Relaxed structures: Pbcn BiVO4(010) on Cmc21 K2S3(010)

2 cells of BiVO4(010) on 1 of K2S3(010), with [101] along [100]; the film is strained by +3.1% and −1.7% in the plane and −0.8% along its normal. The learned potential PET-MAD placed the film on the substrate, for up to three pairs of terminations. DFT then relaxed up to 6 Å on each side of the interface, with the rest of the substrate held and the rest of the film rigid, and the same atoms of each slab alone.

The interface (16 Bi, 16 K, 64 O, 24 S and 16 V atoms), relaxed in r2SCAN+rVV10:
136
Lattice="7.2722 0 0 0 7.3464 0 0 0 56" pbc="T T F"
K 7.259 7.215 6.801
K 3.628 2.218 6.953
S 1.964 4.879 7.401
S 5.305 4.864 7.409
S 3.638 6.049 7.836
S 7.269 2.369 8.753
S 1.675 1.192 9.199
S 5.589 1.197 9.195
K 0.001 5.654 9.796
K 3.631 3.748 10.069
K 3.636 0.01 11.537
K 0 2.042 11.837
S 1.663 4.859 12.385
S 5.609 4.859 12.385
S 0 6.037 12.836
S 3.636 2.363 13.706
S 1.973 1.186 14.157
S 5.3 1.186 14.157
K 3.636 5.715 14.706
K 0 3.683 15.005
K 0 0.01 16.473
K 3.636 2.042 16.773
S 1.973 4.859 17.321
S 5.3 4.859 17.321
S 3.636 6.037 17.772
S 0 2.363 18.642
S 1.663 1.186 19.093
S 5.609 1.186 19.093
K 0 5.715 19.641
K 3.635 3.696 19.946
K 3.642 0.012 21.36
K 7.158 2.028 21.741
S 1.714 4.878 22.216
S 5.626 4.916 22.331
S 0.065 6.065 22.716
S 2.073 1.183 23.751
S 3.743 2.387 23.801
S 5.307 1.25 24.592
K 0.166 3.583 24.747
K 3.631 5.921 24.699
O 1.488 2.458 26.783
O 2.092 7.128 26.832
O 5.72 3.644 26.867
O 5.206 6.268 26.898
Bi 5.426 1.236 27.6
V 1.808 1.157 27.751
Bi 1.821 4.906 27.934
V 5.461 4.934 27.882
O 3.365 1.533 28.608
O 0.282 0.873 28.66
O 3.923 4.608 28.743
O 7.004 5.212 28.747
O 5.744 2.769 29.545
O 2.09 6.363 29.545
O 1.55 3.4 29.55
O 5.168 7.027 29.555
V 7.257 3.087 30.375
V 3.658 6.682 30.373
Bi 3.659 2.96 30.521
Bi 7.25 6.83 30.524
O 3.394 0.666 31.384
O 0.228 1.76 31.397
O 7.027 4.351 31.443
O 3.886 5.415 31.441
O 4.91 2.885 32.737
O 2.358 3.222 32.735
O 1.274 6.558 32.737
O 5.994 6.895 32.735
Bi 7.264 3.05 33.623
Bi 3.627 6.723 33.623
V 3.632 3.05 33.825
V 7.269 6.724 33.825
O 3.383 1.489 34.642
O 7.019 5.162 34.642
O 0.238 0.937 34.654
O 3.874 4.61 34.654
O 5.697 2.77 35.419
O 1.562 3.324 35.426
O 2.06 6.443 35.419
O 5.198 6.997 35.426
V 5.452 1.212 36.245
V 1.816 4.885 36.245
Bi 1.808 1.214 36.443
Bi 5.444 4.887 36.443
O 6.731 1.045 37.332
O 4.176 1.381 37.333
O 3.095 4.718 37.332
O 0.54 5.054 37.333
O 1.551 2.478 38.644
O 5.716 3.612 38.642
O 5.187 6.151 38.644
O 2.08 7.286 38.642
Bi 5.453 1.219 39.535
Bi 1.817 4.892 39.535
V 1.816 1.209 39.714
V 5.452 4.882 39.714
O 0.293 0.897 40.565
O 3.338 1.536 40.56
O 3.929 4.571 40.565
O 6.974 5.209 40.56
O 5.752 2.735 41.332
O 1.518 3.376 41.344
O 2.116 6.408 41.332
O 5.154 7.049 41.344
V 7.27 3.05 42.191
V 3.634 6.723 42.191
Bi 3.633 3.052 42.363
Bi 7.269 6.725 42.363
O 3.373 0.647 43.261
O 0.253 1.777 43.258
O 7.01 4.321 43.261
O 3.89 5.45 43.258
O 4.908 2.768 44.581
O 2.359 3.329 44.584
O 1.272 6.441 44.581
O 5.995 7.003 44.584
Bi 7.263 3.053 45.486
Bi 3.627 6.726 45.486
V 3.634 3.044 45.633
V 7.27 6.717 45.633
O 0.341 0.935 46.435
O 3.282 1.485 46.43
O 3.977 4.609 46.435
O 6.918 5.159 46.43
O 5.722 2.771 47.272
O 1.522 3.318 47.289
O 2.086 6.444 47.272
O 5.158 6.991 47.289
Bi 1.788 1.205 48.166
V 5.451 1.212 48.174
V 1.815 4.885 48.174
Bi 5.424 4.878 48.166
O 6.793 0.991 49.123
O 4.144 1.449 49.144
O 3.157 4.664 49.123
O 0.508 5.122 49.144

The strained slab of Pbcn BiVO4(010) alone (16 Bi, 64 O and 16 V atoms), relaxed in r2SCAN+rVV10:
96
Lattice="7.2722 0 0 0 7.3464 0 0 0 35.84" pbc="T T F"
O 1.51 2.476 6.767
O 5.644 3.501 6.847
O 5.145 6.148 6.766
O 2.007 7.175 6.847
V 1.801 1.215 7.759
Bi 5.46 1.305 7.767
V 5.437 4.888 7.759
Bi 1.823 4.978 7.767
O 3.372 1.569 8.616
O 7.008 5.243 8.615
O 0.275 0.965 8.71
O 3.911 4.637 8.71
O 5.716 2.709 9.491
O 1.539 3.422 9.489
O 2.08 6.382 9.491
O 5.175 7.095 9.489
V 0.008 3.041 10.306
V 3.644 6.715 10.306
Bi 3.62 3.073 10.453
Bi 7.256 6.746 10.453
O 3.371 0.659 11.336
O 7.007 4.332 11.336
O 0.259 1.767 11.367
O 3.895 5.44 11.367
O 4.902 2.893 12.682
O 2.35 3.231 12.681
O 1.266 6.567 12.682
O 5.986 6.904 12.681
Bi 7.256 3.059 13.568
Bi 3.619 6.732 13.568
V 3.624 3.059 13.77
V 7.261 6.732 13.77
O 0.23 0.946 14.599
O 3.375 1.497 14.587
O 3.866 4.619 14.599
O 7.011 5.171 14.587
O 5.689 2.779 15.364
O 1.554 3.332 15.371
O 2.052 6.452 15.364
O 5.19 7.006 15.371
V 5.444 1.22 16.19
V 1.808 4.894 16.19
Bi 1.8 1.222 16.389
Bi 5.436 4.896 16.389
O 6.723 1.054 17.277
O 4.168 1.39 17.278
O 3.087 4.727 17.277
O 0.532 5.063 17.278
O 1.543 2.486 18.589
O 5.708 3.621 18.587
O 5.179 6.16 18.589
O 2.072 7.295 18.587
Bi 5.445 1.228 19.48
Bi 1.809 4.901 19.48
V 1.808 1.218 19.659
V 5.444 4.891 19.659
O 0.285 0.906 20.51
O 3.33 1.544 20.506
O 3.921 4.579 20.51
O 6.966 5.218 20.506
O 5.744 2.744 21.277
O 1.51 3.385 21.289
O 2.108 6.417 21.277
O 5.146 7.058 21.289
V 7.262 3.059 22.136
V 3.626 6.732 22.136
Bi 3.625 3.061 22.308
Bi 7.261 6.734 22.308
O 3.366 0.656 23.206
O 0.245 1.785 23.203
O 7.002 4.329 23.206
O 3.882 5.459 23.203
O 4.9 2.776 24.526
O 2.351 3.338 24.529
O 1.264 6.449 24.526
O 5.987 7.011 24.529
Bi 7.255 3.062 25.432
Bi 3.619 6.735 25.432
V 3.626 3.053 25.578
V 7.262 6.726 25.578
O 0.333 0.944 26.381
O 3.274 1.494 26.375
O 3.969 4.617 26.381
O 6.91 5.167 26.375
O 5.714 2.78 27.218
O 1.514 3.327 27.235
O 2.078 6.453 27.218
O 5.15 7 27.235
Bi 1.78 1.214 28.111
V 5.443 1.22 28.119
V 1.807 4.894 28.119
Bi 5.416 4.887 28.111
O 6.785 1 29.068
O 4.136 1.458 29.089
O 3.149 4.673 29.068
O 0.5 5.131 29.089

The interface (16 Bi, 16 K, 64 O, 24 S and 16 V atoms), relaxed in r2SCAN+rVV10:
136
Lattice="7.2722 0 0 0 7.3464 0 0 0 56" pbc="T T F"
S 0.013 2.17 6.53
S 5.565 1.124 7.041
S 1.71 1.093 7.06
K 7.266 5.798 7.34
K 3.621 3.394 7.958
K 3.641 7.344 9.379
K 0.001 2.008 9.582
S 5.591 4.847 10.02
S 1.674 4.85 10.022
S 7.267 6.008 10.485
S 3.635 2.368 11.436
S 1.973 1.186 11.886
S 5.3 1.186 11.886
K 3.636 5.715 12.435
K 0 3.683 12.734
K 0 0.01 14.202
K 3.636 2.042 14.501
S 1.973 4.859 15.05
S 5.3 4.859 15.05
S 3.636 6.037 15.501
S 0 2.363 16.371
S 1.663 1.186 16.822
S 5.609 1.186 16.822
K 0 5.715 17.37
K 3.636 3.683 17.67
K 3.636 0.01 19.137
K 0 2.042 19.437
S 1.663 4.859 19.986
S 5.609 4.859 19.986
S 0.004 6.049 20.438
S 3.663 2.274 21.494
S 1.97 1.13 21.947
S 5.353 1.097 21.905
K 3.688 5.72 22.257
K 7.178 3.646 22.481
S 1.993 4.454 24.448
K 0.142 7.086 24.605
K 3.859 1.92 24.698
S 5.32 4.857 24.953
S 3.402 5.615 25.352
O 4.97 0.277 26.992
O 0.754 6.362 27.111
O 4.247 2.813 27.214
O 1.163 3.659 27.252
Bi 4.648 4.978 27.973
V 4.692 1.449 28.111
V 1.028 5.061 28.128
Bi 1.068 1.409 28.187
O 6.252 1.786 28.919
O 3.193 1.039 29.02
O 2.605 5.333 28.973
O 6.841 4.817 29.123
O 4.436 3.547 29.847
O 5.001 6.601 29.797
O 0.8 7.247 29.837
O 1.357 2.806 29.877
V 6.525 6.831 30.649
V 2.915 3.169 30.676
Bi 6.524 3.278 30.844
Bi 2.929 6.854 30.796
O 6.279 0.772 31.684
O 3.186 1.878 31.712
O 2.642 4.455 31.713
O 6.74 5.539 31.729
O 0.531 3.009 33.033
O 5.25 3.346 33.031
O 4.167 6.682 33.033
O 1.614 7.019 33.031
Bi 2.884 3.174 33.919
Bi 6.52 6.847 33.919
V 6.525 3.175 34.12
V 2.889 6.848 34.12
O 6.276 1.613 34.938
O 2.64 5.286 34.938
O 3.131 1.061 34.95
O 6.767 4.734 34.95
O 1.317 2.894 35.715
O 4.454 3.448 35.722
O 4.953 6.567 35.715
O 0.818 7.121 35.722
V 1.072 1.336 36.541
V 4.708 5.009 36.541
Bi 4.701 1.338 36.739
Bi 1.065 5.011 36.739
O 2.352 1.169 37.628
O 7.069 1.505 37.628
O 5.988 4.842 37.628
O 3.433 5.178 37.628
O 4.973 0.063 38.938
O 4.443 2.602 38.939
O 1.336 3.737 38.938
O 0.807 6.275 38.939
Bi 1.073 1.343 39.831
Bi 4.709 5.016 39.831
V 4.709 1.333 40.01
V 1.073 5.006 40.01
O 3.186 1.022 40.861
O 6.231 1.66 40.856
O 6.822 4.695 40.861
O 2.595 5.333 40.856
O 1.373 2.859 41.628
O 4.41 3.5 41.64
O 5.009 6.532 41.628
O 0.774 7.173 41.64
V 2.891 3.174 42.487
V 6.527 6.847 42.487
Bi 6.525 3.176 42.659
Bi 2.889 6.849 42.659
O 6.266 0.771 43.557
O 3.146 1.901 43.554
O 2.63 4.445 43.557
O 6.782 5.574 43.554
O 0.529 2.892 44.877
O 5.251 3.453 44.88
O 4.165 6.565 44.877
O 1.615 7.127 44.88
Bi 2.884 3.177 45.782
Bi 6.52 6.85 45.782
V 6.526 3.168 45.929
V 2.89 6.841 45.929
O 3.233 1.06 46.731
O 6.175 1.609 46.726
O 6.87 4.733 46.731
O 2.539 5.283 46.726
O 1.342 2.895 47.568
O 4.414 3.442 47.585
O 4.978 6.568 47.568
O 0.778 7.115 47.585
V 1.072 1.336 48.47
Bi 4.681 1.329 48.462
Bi 1.045 5.002 48.462
V 4.708 5.009 48.47
O 2.414 1.115 49.419
O 7.037 1.573 49.44
O 6.05 4.788 49.419
O 3.401 5.247 49.44
